Relaxed structures: MgMoO4

Films of MgMoO4 with (001) faces were cut to different thicknesses. Each has the bulk's composition, and bare surfaces. The in-plane lattice was held at the bulk's, and all atoms relaxed.

The (001) surface of MgMoO4 (P2/c), 4.9 Å film, relaxed in HSE06:
12
Lattice="4.6914 0 0 0 5.6991 0 0 0 17.2898" pbc="T T F"
O 1.373 0.005 6.572
O 1.373 2.844 6.572
Mo 1.912 1.425 7.423
Mg 0.516 4.274 7.542
O 3.646 1.425 7.738
O 3.397 4.274 8.224
O 1.287 1.425 9.066
O 1.037 4.274 9.552
Mg 4.168 1.425 9.747
Mo 2.771 4.274 9.867
O 3.31 2.855 10.718
O 3.31 5.694 10.718

The (001) surface of MgMoO4 (P2/c), 4.9 Å film, relaxed in PBEsol:
12
Lattice="4.6956 0 0 0 5.6888 0 0 0 17.2898" pbc="T T F"
O 1.39 2.845 6.566
O 1.39 5.688 6.566
Mo 1.938 1.422 7.434
Mg 0.507 4.267 7.548
O 3.696 1.422 7.727
O 3.366 4.267 8.194
O 1.322 1.422 9.096
O 0.992 4.267 9.563
Mg 4.181 1.422 9.742
Mo 2.75 4.267 9.856
O 3.298 0.001 10.723
O 3.298 2.843 10.723

The (001) surface of MgMoO4 (P2/c), 4.9 Å film, relaxed in r2SCAN:
12
Lattice="4.6901 0 0 0 5.7001 0 0 0 17.2898" pbc="T T F"
O 1.379 0 6.573
O 1.379 2.85 6.573
Mo 1.928 1.425 7.433
Mg 0.502 4.275 7.54
O 3.681 1.425 7.739
O 3.367 4.275 8.195
O 1.316 1.425 9.094
O 1.001 4.275 9.551
Mg 4.181 1.425 9.75
Mo 2.754 4.275 9.857
O 3.304 0 10.717
O 3.304 2.85 10.717

The (001) surface of MgMoO4 (P2/c), 4.9 Å film, relaxed in r2SCAN+rVV10:
12
Lattice="4.6748 0 0 0 5.6768 0 0 0 17.2898" pbc="T T F"
O 1.381 2.841 6.574
O 1.381 5.674 6.574
Mo 1.936 1.419 7.434
Mg 0.488 4.258 7.54
O 3.692 1.419 7.736
O 3.336 4.258 8.191
O 1.331 1.419 9.099
O 0.975 4.258 9.554
Mg 4.179 1.419 9.75
Mo 2.731 4.258 9.856
O 3.286 0.002 10.716
O 3.286 2.836 10.716

The (001) surface of MgMoO4 (P2/c), 7.3 Å film, relaxed in HSE06:
18
Lattice="4.6914 0 0 0 5.6991 0 0 0 19.7299" pbc="T T F"
O 1.589 3.139 6.438
O 1.167 0.414 6.61
Mo 1.968 1.724 7.414
Mg 0.293 4.48 7.37
O 3.573 1.103 7.762
O 3.368 3.734 8.39
O 1.258 2.242 9.015
O 1.161 5.136 9.1
Mg 4.686 0.98 9.865
Mo 2.34 4.034 9.865
O 3.519 5.136 10.63
O 3.422 2.242 10.715
O 1.312 3.734 11.339
O 1.107 1.103 11.968
Mo 2.712 1.724 12.316
Mg 4.388 4.48 12.36
O 3.513 0.414 13.12
O 3.091 3.139 13.292

The (001) surface of MgMoO4 (P2/c), 7.3 Å film, relaxed in PBEsol:
18
Lattice="4.6956 0 0 0 5.6888 0 0 0 19.7299" pbc="T T F"
O 1.625 3.204 6.463
O 1.209 0.483 6.625
Mo 2.048 1.777 7.444
Mg 0.243 4.565 7.367
O 3.629 1.002 7.816
O 3.372 3.635 8.365
O 1.275 2.22 9.041
O 1.151 5.087 9.108
Mg 4.69 0.948 9.865
Mo 2.342 3.976 9.865
O 3.534 5.087 10.622
O 3.409 2.22 10.689
O 1.312 3.635 11.365
O 1.055 1.002 11.914
Mo 2.637 1.777 12.286
Mg 4.441 4.565 12.363
O 3.476 0.483 13.105
O 3.059 3.204 13.267

The (001) surface of MgMoO4 (P2/c), 7.3 Å film, relaxed in r2SCAN:
18
Lattice="4.6901 0 0 0 5.7001 0 0 0 19.7299" pbc="T T F"
O 1.604 3.186 6.463
O 1.201 0.454 6.6
Mo 2.016 1.753 7.432
Mg 0.253 4.553 7.361
O 3.61 1.027 7.812
O 3.375 3.677 8.377
O 1.266 2.227 9.032
O 1.153 5.12 9.094
Mg 4.684 0.96 9.865
Mo 2.339 4.013 9.865
O 3.526 5.12 10.636
O 3.413 2.227 10.698
O 1.303 3.677 11.353
O 1.069 1.027 11.918
Mo 2.663 1.753 12.298
Mg 4.426 4.553 12.369
O 3.478 0.454 13.13
O 3.075 3.186 13.267

The (001) surface of MgMoO4 (P2/c), 7.3 Å film, relaxed in r2SCAN+rVV10:
18
Lattice="4.6748 0 0 0 5.6768 0 0 0 19.7299" pbc="T T F"
O 1.62 3.215 6.493
O 1.224 0.5 6.598
Mo 2.055 1.775 7.443
Mg 0.174 4.641 7.374
O 3.623 0.935 7.837
O 3.372 3.594 8.384
O 1.273 2.193 9.034
O 1.148 5.073 9.097
Mg 4.669 0.943 9.865
Mo 2.332 3.971 9.865
O 3.515 5.073 10.633
O 3.391 2.193 10.695
O 1.291 3.594 11.346
O 1.041 0.935 11.893
Mo 2.609 1.775 12.287
Mg 4.489 4.641 12.356
O 3.44 0.5 13.132
O 3.043 3.215 13.236

The (001) surface of MgMoO4 (P2/c), 9.8 Å film, relaxed in HSE06:
24
Lattice="4.6914 0 0 0 5.6991 0 0 0 22.1701" pbc="T T F"
O 1.8 2.492 6.245
O 1.209 5.452 6.584
Mo 1.95 1.144 7.329
Mg 0.664 3.784 7.48
O 3.563 0.756 7.866
O 3.543 3.582 8.337
O 1.15 1.966 8.746
O 1.287 4.727 9.18
Mg 4.527 0.861 9.752
Mo 2.684 3.802 9.84
O 3.235 2.18 10.615
O 3.653 4.987 10.677
O 1.024 0.713 11.493
O 1.441 3.519 11.555
Mo 1.993 1.897 12.33
Mg 0.149 4.838 12.418
O 3.389 0.972 12.99
O 3.527 3.734 13.424
O 1.133 2.118 13.834
O 1.113 4.944 14.304
Mg 4.012 1.915 14.691
Mo 2.727 4.555 14.841
O 3.467 0.247 15.587
O 2.876 3.207 15.925

The (001) surface of MgMoO4 (P2/c), 9.8 Å film, relaxed in PBEsol:
24
Lattice="4.6956 0 0 0 5.6888 0 0 0 22.1701" pbc="T T F"
O 1.805 2.519 6.274
O 1.234 5.472 6.594
Mo 1.965 1.174 7.383
Mg 0.652 3.812 7.497
O 3.609 0.782 7.877
O 3.526 3.583 8.328
O 1.176 2.048 8.812
O 1.269 4.82 9.177
Mg 4.564 0.858 9.761
Mo 2.643 3.802 9.844
O 3.266 2.185 10.644
O 3.64 4.987 10.679
O 1.04 0.702 11.491
O 1.415 3.504 11.527
Mo 2.037 1.887 12.326
Mg 0.117 4.831 12.41
O 3.411 0.869 12.993
O 3.505 3.641 13.359
O 1.155 2.106 13.842
O 1.071 4.907 14.293
Mg 4.029 1.877 14.673
Mo 2.716 4.515 14.787
O 3.446 0.216 15.576
O 2.876 3.17 15.896

The (001) surface of MgMoO4 (P2/c), 9.8 Å film, relaxed in r2SCAN:
24
Lattice="4.6901 0 0 0 5.7001 0 0 0 22.1701" pbc="T T F"
O 1.789 2.507 6.266
O 1.229 5.462 6.586
Mo 1.955 1.158 7.366
Mg 0.652 3.804 7.49
O 3.594 0.775 7.881
O 3.52 3.593 8.32
O 1.164 2.029 8.792
O 1.267 4.803 9.173
Mg 4.555 0.858 9.761
Mo 2.653 3.811 9.839
O 3.264 2.191 10.633
O 3.638 4.999 10.678
O 1.037 0.701 11.492
O 1.411 3.509 11.537
Mo 2.022 1.889 12.331
Mg 0.12 4.842 12.409
O 3.408 0.897 12.997
O 3.511 3.671 13.378
O 1.155 2.107 13.85
O 1.081 4.926 14.289
Mg 4.023 1.896 14.68
Mo 2.72 4.542 14.804
O 3.446 0.238 15.584
O 2.886 3.193 15.904

The (001) surface of MgMoO4 (P2/c), 9.8 Å film, relaxed in r2SCAN+rVV10:
24
Lattice="4.6748 0 0 0 5.6768 0 0 0 22.1701" pbc="T T F"
O 1.784 2.494 6.288
O 1.24 5.438 6.593
Mo 1.954 1.151 7.392
Mg 0.643 3.793 7.501
O 3.599 0.773 7.892
O 3.5 3.578 8.324
O 1.171 2.046 8.818
O 1.258 4.819 9.171
Mg 4.552 0.857 9.77
Mo 2.631 3.798 9.842
O 3.267 2.187 10.647
O 3.618 4.984 10.678
O 1.042 0.693 11.492
O 1.392 3.489 11.524
Mo 2.029 1.879 12.329
Mg 0.107 4.82 12.4
O 3.402 0.858 12.999
O 3.489 3.63 13.352
O 1.16 2.099 13.847
O 1.061 4.904 14.278
Mg 4.017 1.884 14.669
Mo 2.706 4.526 14.778
O 3.42 0.238 15.577
O 2.875 3.183 15.882
